Relaxed point defects in Pd4Au3 (Immm)

Each is one defect in a periodic cell, named by the atoms that it adds and removes. Nearby atoms may have rearranged, and its site needn't be the most stable one. Unless it was free, the lattice is the bulk crystal's, which may come from another functional.

One interstitial C atom (Au24CPd32), relaxed in r2SCAN with the lattice free:
57
Lattice="8.5453 3.9634 0 5.6951 -7.9228 0 -1.4251 -5.9431 -10.0281" pbc="T T T"
Au 4.274 -9.9 -10.022
Au 4.27 -5.949 -10.022
Pd 5.703 -11.884 -8.594
Pd 2.854 -7.935 -8.582
Pd 5.69 -7.913 -8.582
Pd 8.531 -7.909 -8.605
Pd 11.394 -7.915 -8.629
Pd 2.841 -3.965 -8.594
Pd 5.695 -3.971 -8.629
Pd 8.557 -3.976 -8.605
Au 9.974 -5.96 -7.152
Au 7.115 -5.926 -7.152
Au 4.203 -1.973 -7.224
Au 7.191 -1.99 -7.224
Au 4.271 -9.915 -7.139
Au 7.096 -9.891 -7.146
Au 1.448 -5.958 -7.146
Au 4.273 -5.934 -7.139
Pd 2.86 -7.938 -5.717
Pd 5.683 -7.911 -5.717
Pd 8.494 -7.894 -5.717
Pd 11.392 -7.947 -5.727
Pd 0.035 -3.952 -5.717
Pd 2.814 -3.974 -5.717
Pd 8.594 -3.991 -5.717
Pd 5.697 -3.939 -5.727
C 5.697 -1.981 -5.503
Pd 9.973 -5.963 -4.322
Pd 12.812 -5.952 -4.324
Pd 4.277 -5.933 -4.324
Pd 7.116 -5.922 -4.322
Pd 1.408 -1.967 -4.328
Pd 4.198 -1.974 -4.265
Pd 7.196 -1.989 -4.265
Pd 9.986 -1.996 -4.328
Au 5.692 -7.915 -2.909
Au 8.53 -7.897 -2.883
Au 2.838 -3.981 -2.892
Au 5.695 -3.986 -2.851
Au 8.559 -3.989 -2.883
Au 11.397 -3.971 -2.909
Au 5.699 0.023 -2.851
Au 8.556 0.018 -2.892
Pd 4.266 -5.951 -1.453
Pd 1.431 -1.976 -1.461
Pd 9.963 -1.987 -1.461
Pd 7.127 1.988 -1.453
Pd 7.121 -5.941 -1.435
Pd 9.968 -5.944 -1.435
Pd 4.271 -1.982 -1.433
Pd 7.122 -1.98 -1.433
Au 5.702 -7.927 -0.03
Au 2.845 -3.965 -0.017
Au 8.541 -3.956 -0.001
Au 11.387 -3.958 -0.03
Au 2.853 -0.007 -0.001
Au 8.548 0.002 -0.017

One interstitial Be atom (Au30BePd40), relaxed in r2SCAN with the lattice free:
71
Lattice="8.5349 -3.9822 0 1.4237 5.976 -9.975 0 0 19.9501" pbc="T T T"
Au 7.027 1.988 -7.184
Pd 8.531 -0.124 -5.696
Pd 2.855 3.982 -5.684
Pd 5.687 3.982 -5.684
Be 8.538 1.991 -5.57
Pd 4.23 1.981 -4.304
Pd 6.971 1.985 -4.179
Au 5.67 -0.044 -2.863
Au 8.536 0.005 -2.886
Au 2.863 3.95 -2.861
Pd 7.117 -1.994 -1.441
Pd 1.424 1.992 -1.441
Pd 4.281 1.977 -1.442
Pd 7.117 1.987 -1.41
Au 2.847 0.008 -0.006
Au 5.692 -0.009 -0.003
Au 8.539 -0.005 -0.011
Au 2.853 3.984 -0.01
Au 5.688 3.98 -0.01
Pd 4.259 -1.984 1.415
Pd 7.118 -1.994 1.425
Pd 1.441 2.008 1.416
Pd 4.274 1.997 1.42
Pd 7.114 1.987 1.424
Au 0.091 0 2.791
Au 2.877 0.004 2.869
Au 5.686 0.015 2.857
Au 8.559 0.018 2.854
Au 2.853 3.986 2.869
Au 5.688 3.978 2.869
Pd 7.122 -1.87 4.279
Pd 1.443 2 4.289
Pd 4.278 1.999 4.287
Pd 7.116 1.981 4.283
Pd 2.887 0.007 5.671
Pd 5.693 0.012 5.69
Pd 8.557 0.016 5.686
Pd 2.854 3.99 5.673
Pd 5.688 3.974 5.673
Pd 0.147 0.003 5.796
Au 4.255 -1.962 7.114
Au 7.117 -1.999 7.089
Au 1.448 2.032 7.112
Au 4.274 1.998 7.098
Au 7.114 1.989 7.091
Pd 2.837 0.011 8.533
Pd 5.693 -0.004 8.534
Pd 8.535 0 8.534
Pd 2.856 3.991 8.544
Pd 5.686 3.973 8.544
Pd 0.001 0.001 8.565
Au 7.115 1.988 9.947
Au 7.114 -1.989 9.964
Au 1.426 1.997 9.972
Au 4.271 1.98 9.969
Pd 0.004 0.001 11.399
Pd 2.844 -0.009 11.395
Pd 5.677 -0.02 11.391
Pd 8.535 0 11.4
Pd 2.859 3.972 11.391
Au 7.094 -2.013 12.829
Au 1.431 1.973 12.832
Au 4.241 1.984 12.844
Pd 0.002 0.007 14.258
Pd 2.84 -0.011 14.262
Pd 5.675 -0.012 14.264
Pd 7.096 -2.01 15.661
Pd 1.425 1.976 15.665
Au 0.004 -0.001 17.066
Au 2.844 -0.01 17.073
Au 0.002 0 19.922

One interstitial O atom (Au30OPd40), relaxed in r2SCAN with the lattice free:
71
Lattice="8.5397 -3.9847 -0.0018 1.4247 5.9758 -9.985 -0.0021 0.0044 19.9724" pbc="T T T"
Au 7.082 2.05 -7.153
Pd 8.325 0.145 -5.677
Pd 3.07 4.141 -5.68
Pd 4.255 2.006 -4.313
Pd 7.059 2.05 -4.3
Au 5.705 -0.001 -2.904
Au 8.537 0.001 -2.877
Au 2.854 3.994 -2.877
Pd 7.128 -2.009 -1.458
Pd 4.275 1.983 -1.47
Pd 7.12 1.993 -1.463
Pd 1.423 5.966 -1.475
Pd 1.422 1.956 -1.394
Au 2.855 -0.004 -0.002
Au 5.699 0.005 -0.023
Au 8.527 -0.02 -0.028
Au 2.855 3.962 -0.038
Au 5.724 3.97 -0.043
Pd 9.937 1.92 1.349
Pd 4.268 -1.973 1.417
Pd 7.12 -1.987 1.415
Pd 1.43 2.005 1.429
Pd 4.292 2.017 1.4
Pd 7.127 1.989 1.415
Au 2.904 0.078 2.838
Au 0.006 0.023 2.867
Au 5.724 0.023 2.854
Au 8.55 -0.002 2.869
Au 2.857 3.995 2.861
Pd 7.132 -1.989 4.283
Pd 4.328 -1.935 4.271
Pd 1.441 2.002 4.282
Pd 4.304 2.027 4.282
Pd 7.137 2.001 4.283
Pd 1.421 5.967 4.297
Pd 0.001 0.003 5.664
Pd 5.723 0.019 5.675
Pd 8.544 -0.001 5.675
Pd 2.915 0.077 5.687
Pd 2.858 3.987 5.682
Au 4.264 -1.969 7.084
Au 7.119 -1.99 7.09
Au 1.426 2.001 7.076
Au 4.297 2.022 7.105
Au 7.13 1.995 7.093
Au 1.414 5.916 7.147
Pd 2.862 0.005 8.513
Pd 5.703 0.005 8.532
Pd 8.531 -0.008 8.549
Pd 2.857 3.971 8.565
Au 1.428 1.978 9.894
Au 7.127 -1.997 9.971
Au 4.282 1.99 9.978
Au 7.124 1.989 9.974
Au 1.422 5.957 10.006
Pd 2.89 -0.069 11.332
Pd 5.708 -0.003 11.41
Pd 8.539 -0.012 11.436
Pd 2.855 3.983 11.435
Au 1.427 1.778 12.619
Au 4.284 -1.991 12.84
Au 4.263 1.999 12.844
Au 7.119 -2.001 12.85
Pd 2.846 -0.01 14.277
Pd 5.636 0.027 14.26
O 1.427 3.078 14.312
Pd 4.294 -1.991 15.657
Pd 7.127 -1.986 15.663
Pd 1.428 1.847 15.85
Au 2.875 -0.061 17.123
Pd 4.299 -1.995 18.538

One interstitial H atom (Au30HPd40), relaxed in r2SCAN with the lattice free:
71
Lattice="8.5053 -3.9886 -0.0017 1.4187 5.9812 -9.9343 -0.0014 0.0056 19.8717" pbc="T T T"
Au 7.089 2.004 -7.091
Pd 8.508 -0.042 -5.725
Pd 2.847 3.992 -5.679
H 8.509 1.184 -4.49
Pd 4.237 2.004 -4.291
Pd 7.021 2.043 -4.284
Au 5.666 0.004 -2.881
Au 2.838 3.997 -2.88
Au 8.505 -0.029 -2.836
Pd 7.084 -1.994 -1.438
Pd 1.424 1.997 -1.436
Pd 4.256 2.003 -1.445
Pd 7.088 2.006 -1.44
Au 0.003 0.008 -0.015
Au 2.84 0.01 -0.013
Au 5.672 0.009 -0.018
Au 8.508 0.01 -0.008
Au 2.839 4 -0.018
Pd 4.255 -1.983 1.412
Pd 7.09 -1.984 1.41
Pd 1.421 2.008 1.413
Pd 4.254 2.006 1.41
Pd 7.086 2 1.41
Au 0.005 0.014 2.844
Au 2.833 0.017 2.847
Au 5.67 0.012 2.847
Au 8.509 0.015 2.849
Au 2.842 4.006 2.845
Pd 7.091 -1.973 4.248
Pd 4.246 -1.969 4.252
Pd 1.434 2.023 4.252
Pd 4.259 2.007 4.258
Pd 7.088 2.001 4.259
Pd 2.854 0.019 5.644
Pd 5.68 0.01 5.645
Pd 8.512 0.012 5.644
Pd 2.842 4.005 5.644
Pd 0.071 0.054 5.65
Au 4.243 -1.967 7.062
Au 7.091 -1.977 7.055
Au 1.435 2.026 7.062
Au 4.261 2.008 7.056
Au 7.09 2.003 7.056
Pd 0.003 0.017 8.495
Pd 2.834 0.019 8.493
Pd 5.672 0.013 8.494
Pd 8.509 0.013 8.489
Pd 2.843 4.007 8.497
Au 4.254 -1.982 9.919
Au 7.089 -1.984 9.916
Au 1.422 2.009 9.921
Au 4.256 2.007 9.922
Au 7.088 2.005 9.921
Pd 0.003 0.012 11.346
Pd 2.842 0.011 11.343
Pd 5.674 0.009 11.349
Pd 8.507 0.009 11.334
Pd 2.838 4.003 11.351
Au 4.253 -1.985 12.782
Au 7.082 -1.997 12.775
Au 1.429 1.994 12.777
Au 4.26 2.005 12.785
Pd 0.002 0.015 14.194
Pd 2.837 0.011 14.193
Pd 5.661 0.005 14.192
Pd 4.253 -1.983 15.58
Pd 7.08 -1.99 15.58
Pd 1.417 2.001 15.582
Au 0.001 0.014 16.991
Au 2.835 0.012 16.992
Pd 4.254 -1.982 18.429

One interstitial N atom (Au30NPd40), relaxed in r2SCAN with the lattice free:
71
Lattice="8.5374 -3.9792 -0.0045 1.4254 5.9629 -9.983 -0.0045 0.0131 19.9732" pbc="T T T"
Au 7.095 2.025 -7.13
Pd 8.403 0.097 -5.669
Pd 2.989 4.083 -5.666
Pd 4.276 1.982 -4.3
Pd 7.082 2.022 -4.294
Au 5.7 -0.008 -2.885
Au 8.529 0.003 -2.854
Au 2.855 3.989 -2.851
Pd 4.27 1.978 -1.451
Pd 7.118 -2.008 -1.449
Pd 1.419 1.961 -1.399
Pd 7.116 1.987 -1.445
Pd 9.957 1.983 -1.45
Au 2.849 -0.003 0.008
Au 5.692 -0.001 -0.008
Au 8.524 -0.021 -0.01
Au 2.85 3.959 -0.014
Au 5.71 3.966 -0.023
Pd 4.263 -1.976 1.431
Pd 7.115 -1.987 1.425
Pd 9.936 1.94 1.375
Pd 1.431 1.998 1.442
Pd 4.282 2.005 1.422
Pd 7.115 1.983 1.427
Au 8.543 -3.946 2.87
Au 5.709 0.009 2.87
Au 8.54 -0.004 2.877
Au 2.886 0.052 2.863
Au 2.848 3.993 2.877
Pd 4.301 -1.957 4.291
Pd 7.127 -1.989 4.295
Pd 1.438 1.999 4.296
Pd 4.286 2.016 4.296
Pd 7.113 1.992 4.292
Pd 9.94 1.984 4.297
Pd 8.538 -3.961 5.697
Pd 5.702 0.012 5.684
Pd 8.531 0.003 5.686
Pd 2.889 0.051 5.695
Pd 2.845 3.993 5.693
Au 4.26 -1.975 7.099
Au 7.108 -1.981 7.104
Au 1.423 2.006 7.091
Au 4.28 2.018 7.111
Au 7.11 1.991 7.104
Au 9.944 1.951 7.139
Pd 2.854 0.009 8.528
Pd 5.689 0.009 8.543
Pd 8.523 0 8.555
Pd 2.846 3.979 8.567
Au 1.421 1.983 9.919
Au 7.114 -1.985 9.981
Au 4.272 1.997 9.986
Au 7.114 1.992 9.986
Au 1.418 5.96 10.008
Pd 2.864 -0.04 11.354
Pd 5.695 0.004 11.417
Pd 8.534 -0.002 11.434
Pd 2.848 3.984 11.439
Au 1.42 1.831 12.671
Au 4.264 -1.979 12.851
Au 7.091 -1.995 12.855
Au 4.277 1.99 12.855
Pd 2.841 0.001 14.283
Pd 5.658 0.019 14.277
N 1.424 3.037 14.301
Pd 4.272 -1.976 15.666
Pd 7.097 -1.989 15.672
Pd 1.419 1.907 15.809
Au 2.861 -0.033 17.124
Pd 4.281 -1.983 18.546

One interstitial B atom (Au30BPd40), relaxed in r2SCAN with the lattice free:
71
Lattice="8.5394 -3.9703 0 1.423 5.9551 -9.9918 0 0 19.9836" pbc="T T T"
Pd 5.688 3.97 -8.573
Au 7.05 1.981 -7.179
Pd 8.536 -0.044 -5.698
Pd 2.871 3.956 -5.696
B 8.541 1.982 -5.581
Pd 4.251 1.976 -4.311
Pd 7.039 1.98 -4.238
Au 5.679 -0.027 -2.875
Au 8.539 -0.019 -2.86
Au 2.858 3.948 -2.874
Pd 7.114 -1.994 -1.443
Pd 1.427 1.982 -1.438
Pd 4.279 1.976 -1.444
Pd 7.119 1.98 -1.423
Au 2.852 0.004 -0.009
Au 5.694 -0.004 -0.006
Au 8.544 -0.002 -0.001
Au 2.852 3.97 -0.008
Au 5.691 3.965 -0.008
Pd 7.121 -1.981 1.411
Pd 1.44 1.994 1.424
Pd 4.277 1.986 1.426
Pd 7.118 1.978 1.436
Au 0.07 -0.002 2.813
Au 2.873 0.004 2.869
Au 5.697 -0.002 2.87
Au 8.555 0.002 2.872
Au 2.855 3.974 2.873
Au 5.689 3.961 2.873
Pd 4.25 -1.976 4.296
Pd 7.124 -1.946 4.294
Pd 1.463 2 4.296
Pd 4.286 1.983 4.295
Pd 7.122 1.974 4.292
Pd 2.869 0.004 5.681
Pd 5.7 -0.002 5.694
Pd 8.556 0.002 5.692
Pd 2.855 3.976 5.686
Pd 5.689 3.959 5.686
Pd 0.081 0 5.753
Au 4.262 -1.969 7.118
Au 7.121 -1.972 7.132
Au 1.441 2.007 7.117
Au 4.274 1.984 7.107
Au 7.116 1.977 7.1
Pd 2.842 0.004 8.548
Pd 8.546 0.003 8.549
Pd 0.001 0 8.569
Pd 5.694 -0.003 8.554
Pd 2.854 3.974 8.552
Pd 5.689 3.96 8.552
Au 7.115 -1.989 9.991
Au 1.426 1.984 9.986
Au 4.269 1.976 9.983
Au 7.115 1.979 9.969
Pd 0.002 0.002 11.427
Pd 2.843 -0.007 11.418
Pd 5.681 -0.014 11.416
Pd 8.538 -0.01 11.403
Pd 2.855 3.964 11.411
Au 7.105 -1.992 12.864
Au 1.423 1.981 12.862
Au 4.248 1.976 12.86
Pd 8.538 -3.965 14.284
Pd 2.835 -0.004 14.287
Pd 5.657 -0.02 14.288
Pd 7.103 -1.992 15.684
Pd 1.421 1.981 15.685
Au 0.004 0.003 17.092
Au 2.846 -0.004 17.099
Au 0.006 0 19.961

One interstitial He atom (Au30HePd40), relaxed in r2SCAN with the lattice free:
71
Lattice="8.5258 -4.0145 0 1.4261 6.0327 -9.8861 0 0 19.7722" pbc="T T T"
Au 1.426 6.031 -9.884
Au 7.11 2.011 -7.037
Pd 8.522 -0.088 -5.693
Pd 2.858 3.986 -5.663
He 8.53 2.017 -4.553
Pd 4.149 1.98 -4.251
Pd 6.72 1.988 -4.257
Au 8.523 -0.029 -2.876
Au 5.653 -0.074 -2.84
Au 2.858 3.985 -2.84
Pd 7.108 2.008 -1.476
Pd 7.11 -2.022 -1.42
Pd 1.427 1.995 -1.425
Pd 4.275 1.992 -1.436
Au 2.845 0.003 0.007
Au 5.69 0.001 -0.011
Au 8.531 0.015 -0.038
Au 2.847 4.026 -0.025
Au 5.688 4.023 -0.025
Pd 4.262 -2.002 1.424
Pd 7.105 -2.001 1.406
Pd 1.412 2.024 1.402
Pd 4.254 2.017 1.396
Pd 7.106 2.017 1.377
Au 8.525 -4.009 2.849
Au 2.824 0.021 2.85
Au 5.67 0.035 2.821
Au 8.532 0.04 2.806
Au 2.85 4.041 2.814
Au 5.685 4.008 2.814
Pd 4.251 -1.97 4.223
Pd 7.113 -1.91 4.193
Pd 4.277 2.036 4.231
Pd 7.111 2.016 4.229
Pd 9.949 2.019 4.229
Pd 1.453 2.081 4.213
Pd 0.389 0.028 5.629
Pd 2.96 0.036 5.635
Pd 5.701 0.023 5.623
Pd 8.54 0.025 5.616
Pd 2.856 4.04 5.616
Pd 5.679 4.009 5.616
Au 4.25 -1.969 7.046
Au 7.112 -1.97 7.011
Au 4.281 2.043 7.042
Au 7.112 2.019 7.028
Au 9.949 2.015 7.028
Au 1.456 2.09 7.047
Pd 0.001 0.008 8.41
Pd 2.834 0.024 8.45
Pd 5.682 0.021 8.461
Pd 8.525 0.024 8.466
Pd 2.85 4.039 8.485
Pd 5.684 4.01 8.485
Au 7.104 -2.014 9.848
Au 1.419 2.015 9.875
Au 4.264 2.013 9.893
Au 7.109 2.018 9.889
Pd 0.003 -0.001 11.263
Pd 2.855 -0.001 11.282
Pd 5.696 -0.008 11.289
Pd 8.529 0.003 11.293
Pd 2.847 4.018 11.31
Au 7.103 -2.038 12.692
Au 1.439 1.981 12.708
Au 4.285 1.996 12.736
Pd 5.656 -0.065 14.099
Pd 2.832 -0.02 14.117
Pd 7.095 -2.023 15.502
Pd 1.407 1.993 15.51
Au 2.827 -0.027 16.928

One interstitial F atom (Au30FPd40), relaxed in r2SCAN with the lattice free:
71
Lattice="8.5441 -4.0122 0.0022 1.4276 6.0316 -9.9245 0.0042 -0.002 19.8483" pbc="T T T"
Au 7.13 1.992 -7.075
Au 1.439 6.022 -7.07
Pd 8.545 -0.033 -5.678
Pd 2.906 3.928 -5.699
F 8.553 2.606 -4.451
Pd 4.128 1.902 -4.276
Pd 6.665 1.864 -4.278
Au 8.551 -0.012 -2.908
Au 5.64 -0.137 -2.837
Au 2.906 3.921 -2.837
Pd 4.296 1.961 -1.451
Pd 7.129 2.002 -1.494
Pd 7.136 -2.035 -1.443
Pd 1.433 1.983 -1.443
Au 8.559 0.017 -0.07
Au 0.019 0.001 0.006
Au 2.853 -0.014 0.004
Au 5.705 -0.009 -0.026
Au 2.854 4.014 -0.031
Au 5.697 4.017 -0.04
Pd 4.277 -2.009 1.436
Pd 7.129 -1.993 1.359
Pd 1.414 2.016 1.407
Pd 4.247 2.008 1.382
Pd 7.124 2.024 1.356
Au 5.666 0.078 2.794
Au 8.569 0.083 2.768
Au 2.846 4.014 2.822
Au 5.683 3.974 2.807
Au 2.836 -0.003 2.867
Pd 7.138 -1.782 4.062
Pd 4.317 -2.021 4.238
Pd 1.421 2.041 4.231
Pd 4.263 2.02 4.245
Pd 7.128 2.012 4.238
Pd 1.435 6.024 4.239
Pd 3.024 -0.033 5.65
Pd 5.731 0.027 5.633
Pd 8.568 0.03 5.622
Pd 2.845 4.011 5.628
Pd 5.675 3.973 5.627
Pd 0.5 -0.086 5.651
Au 1.43 6.018 7.045
Au 4.307 -2.011 7.062
Au 4.273 2.027 7.061
Au 7.127 2.008 7.055
Au 1.437 2.067 7.06
Au 7.139 -1.797 7.219
Pd 0.016 0.008 8.425
Pd 2.836 0.005 8.459
Pd 5.658 0.068 8.531
Pd 8.581 0.073 8.545
Pd 2.856 4.019 8.507
Pd 5.69 3.976 8.524
Au 7.128 -2.007 9.949
Au 1.425 2.009 9.907
Au 4.259 2.009 9.94
Au 7.128 2.019 9.937
Pd 0.021 -0.002 11.293
Pd 2.855 -0.017 11.321
Pd 5.704 -0.02 11.341
Pd 8.563 0.005 11.361
Pd 2.864 4.003 11.353
Au 7.134 -2.037 12.763
Au 1.439 1.983 12.76
Au 4.303 1.964 12.78
Pd 5.639 -0.124 14.137
Pd 2.821 -0.051 14.157
Pd 7.118 -2.032 15.56
Pd 1.404 1.982 15.561
Au 2.821 -0.064 16.992

One interstitial S atom (Au30Pd40S), relaxed in r2SCAN with the lattice free:
71
Lattice="8.5852 -3.9685 0 1.4362 5.9645 -10.0282 0 -0.0001 20.0564" pbc="T T T"
Au 7.137 2.041 -7.168
Pd 3.076 3.997 -5.871
S 1.436 3.979 -4.465
Pd 4.316 1.992 -4.319
Pd 7.141 1.997 -4.319
Au 5.665 -0.001 -2.887
Au 8.419 0 -2.716
Au 3.039 3.99 -2.716
Pd 7.116 -2.019 -1.41
Pd 1.428 1.987 -1.427
Pd 4.322 1.972 -1.404
Pd 7.136 2.017 -1.404
Au 8.584 -3.962 -0.001
Au 2.864 0.013 0
Au 5.722 -0.01 0.008
Au 8.585 0.004 0.055
Au 2.872 3.985 0.055
Pd 4.276 -1.963 1.45
Pd 7.149 -1.981 1.442
Pd 1.439 1.998 1.441
Pd 4.312 2.008 1.44
Pd 7.145 1.981 1.44
Pd 10.019 1.991 1.441
Au 0.006 0.028 2.856
Au 5.731 0.018 2.888
Au 8.583 0.002 2.897
Au 2.903 0.071 2.863
Au 2.874 3.987 2.897
Au 5.727 3.971 2.888
Pd 4.352 -1.965 4.316
Pd 7.153 -1.955 4.298
Pd 1.472 2.03 4.299
Pd 4.31 2.012 4.322
Pd 7.148 1.977 4.322
Pd 9.985 1.96 4.299
Pd 8.616 -3.784 5.71
Pd 2.918 0.034 5.715
Pd 5.74 0.018 5.714
Pd 8.587 -0.011 5.72
Pd 2.87 4 5.72
Pd 5.718 3.971 5.714
Au 4.356 -1.974 7.141
Au 4.308 2.007 7.144
Au 7.149 1.982 7.144
Au 7.155 -1.957 7.162
Au 1.47 2.029 7.161
Au 9.988 1.96 7.161
Pd 0.009 0.006 8.601
Pd 2.906 0.043 8.618
Pd 5.737 0.016 8.6
Pd 8.586 0.005 8.596
Pd 2.871 3.985 8.596
Pd 5.721 3.973 8.6
Au 4.299 -1.966 10.037
Au 7.158 -1.988 10.028
Au 1.438 1.987 10.027
Au 4.309 2.001 10.037
Au 7.148 1.988 10.037
Pd 8.593 0.004 11.429
Pd 2.865 3.985 11.429
Pd 2.872 0.006 11.471
Pd 5.745 -0.012 11.478
Au 7.119 -2.046 12.891
Au 4.321 1.949 12.888
Au 1.43 1.965 12.884
Pd 8.381 -0.008 14.185
Pd 2.868 -0.02 14.326
Pd 5.669 -0.01 14.344
Pd 7.103 -2.009 15.743
Pd 1.405 1.809 15.739
Au 2.867 -0.018 17.19

One interstitial Al atom (AlAu30Pd40), relaxed in r2SCAN with the lattice free:
71
Lattice="8.5707 -4.0069 0 1.4362 6.0276 -9.9431 0 0 19.8863" pbc="T T T"
Au 7.162 2.002 -7.082
Al 1.437 4.016 -6.603
Pd 8.1 -0.023 -5.421
Pd 3.345 4.049 -5.421
Pd 1.441 5.916 -4.41
Pd 4.323 1.928 -4.229
Pd 7.122 2.098 -4.229
Au 5.748 -0.033 -2.899
Au 8.584 -0.003 -2.804
Au 2.861 4.028 -2.804
Pd 1.441 1.997 -1.472
Pd 7.136 -2.027 -1.438
Pd 4.301 2.007 -1.449
Pd 7.144 2.019 -1.449
Au 2.861 0.012 -0.019
Au 5.703 0.023 -0.041
Au 8.559 -0.007 -0.029
Au 2.886 4.033 -0.029
Au 5.742 4.003 -0.041
Pd 9.953 1.948 1.346
Pd 1.492 2.078 1.346
Pd 4.294 -1.993 1.421
Pd 7.093 -1.945 1.369
Pd 4.299 2.019 1.4
Pd 7.147 2.007 1.4
Au 8.6 -3.7 2.755
Au 5.735 0.047 2.837
Au 8.576 -0.01 2.846
Au 2.869 4.036 2.846
Au 5.71 3.979 2.837
Au 2.89 0.039 2.86
Pd 4.486 -1.981 4.225
Pd 7.191 -1.959 4.298
Pd 4.306 2.031 4.269
Pd 7.139 1.995 4.269
Pd 9.969 1.968 4.281
Pd 1.476 2.058 4.281
Pd 5.741 0.028 5.671
Pd 8.581 0.017 5.676
Pd 2.931 0.125 5.705
Pd 2.864 4.009 5.676
Pd 5.704 3.998 5.671
Au 4.261 -1.969 7.044
Au 7.156 -2.004 7.068
Au 1.407 1.999 7.056
Au 4.307 2.045 7.105
Au 7.138 1.981 7.105
Pd 8.568 -3.999 8.471
Pd 2.873 0.025 8.505
Pd 5.723 -0.007 8.515
Pd 8.586 0.007 8.505
Pd 2.859 4.019 8.505
Au 7.148 -2.014 9.924
Au 1.437 2.002 9.907
Au 4.303 2.011 9.946
Au 7.142 2.015 9.946
Pd 2.916 -0.057 11.312
Pd 5.715 -0.009 11.364
Pd 8.537 -0.008 11.354
Pd 2.909 4.034 11.354
Au 1.409 1.698 12.698
Au 7.118 -2.041 12.803
Au 4.283 2.024 12.805
Pd 2.818 -0.043 14.241
Pd 5.523 -0.021 14.168
Pd 1.433 2.116 15.476
Pd 7.078 -2.127 15.649
Au 0.031 0.006 16.999
Au 2.853 0.002 17.011
Pd 4.286 -1.995 18.458
Au 0.001 0.003 19.85
